Relaxed crystal structures

Na2S (Fm-3m), relaxed in PBE:
{"group": "Fm-3m", "cell": {"a": 6.569}, "sites": [["Na", "8c", 0.25, 0.25, 0.25], ["S", "4a", 0, 0, 0]]}

Na4SiS4 (P42/nmc), relaxed in PBE:
{"group": "P4_2/nmc", "origin": 2, "cell": {"a": 7.908, "c": 6.431}, "sites": [["Na", "8g", 0.25, 0.0196, 0.6086], ["Si", "2a", 0.75, 0.25, 0.75], ["S", "8g", 0.25, 0.5305, 0.0534]]}

Na4SiS4 (P-43m), relaxed in PBE:
{"group": "P-43m", "cell": {"a": 5.837}, "sites": [["Na", "4e", 0.7199, 0.7199, 0.7199], ["Si", "1a", 0, 0, 0], ["S", "4e", 0.2134, 0.2134, 0.2134]]}

Na3BS3 (R-3c), relaxed in PBE:
{"group": "R-3c", "cell": {"a": 7.888, "c": 17.733}, "sites": [["Na", "18e", 0.4025, 0, 0.25], ["B", "6a", 0, 0, 0.25], ["S", "18e", 0.7663, 0, 0.25]]}

Na3BS3 (P-1), relaxed in PBE:
{"group": "P-1", "cell": {"a": 6.707, "b": 6.779, "c": 7.901, "alpha": 98.87, "beta": 73.72, "gamma": 120.43}, "sites": [["Na", "1a", 0, 0, 0], ["Na", "2i", 0.6929, 0.3357, 0.9028], ["Na", "1f", 0.5, 0, 0.5], ["Na", "2i", 0.8727, 0.6871, 0.5012], ["B", "2i", 0.588, 0.3358, 0.2556], ["S", "2i", 0.6105, 0.614, 0.2459], ["S", "2i", 0.8543, 0.3193, 0.2574], ["S", "2i", 0.3061, 0.0692, 0.2491]]}

Na3BS3 (R32), relaxed in PBE:
{"group": "R32", "cell": {"a": 6.84, "c": 11.561}, "sites": [["Na", "9e", 0.6758, 0, 0.5], ["B", "3a", 0, 0, 0], ["S", "9d", 0.2697, 0, 0]]}

Na3BS3 (P-62c), relaxed in PBE:
{"group": "P-62c", "cell": {"a": 6.849, "c": 7.709}, "sites": [["Na", "6g", 0.6748, 0, 0], ["B", "2c", "1/3", "2/3", 0.25], ["S", "6h", 0.6035, 0.6684, 0.25]]}

Na3BS3 (Cc), relaxed in PBE:
{"group": "Cc", "cell": {"a": 6.91, "b": 12.056, "c": 7.712, "beta": 93.38}, "sites": [["Na", "4a", 0.6565, 0.0305, 0.077], ["Na", "4a", 0.132, 0.1825, -0.0016], ["Na", "4a", 0.175, 0.8535, 0], ["B", "4a", -0.0074, 0.336, 0.2803], ["S", "4a", 0.2579, 0.3398, 0.2736], ["S", "4a", 0.8527, 0.4653, 0.2974], ["S", "4a", 0.8643, 0.2022, 0.2671]]}

Na3BS3 (P321), relaxed in PBE:
{"group": "P321", "cell": {"a": 6.726, "c": 7.799}, "sites": [["Na", "1a", 0, 0, 0], ["Na", "2d", "1/3", "2/3", 0.9011], ["Na", "3f", 0.6741, 0, 0.5], ["B", "2d", "1/3", "2/3", 0.2497], ["S", "6g", 0.6155, 0.6854, 0.2484]]}
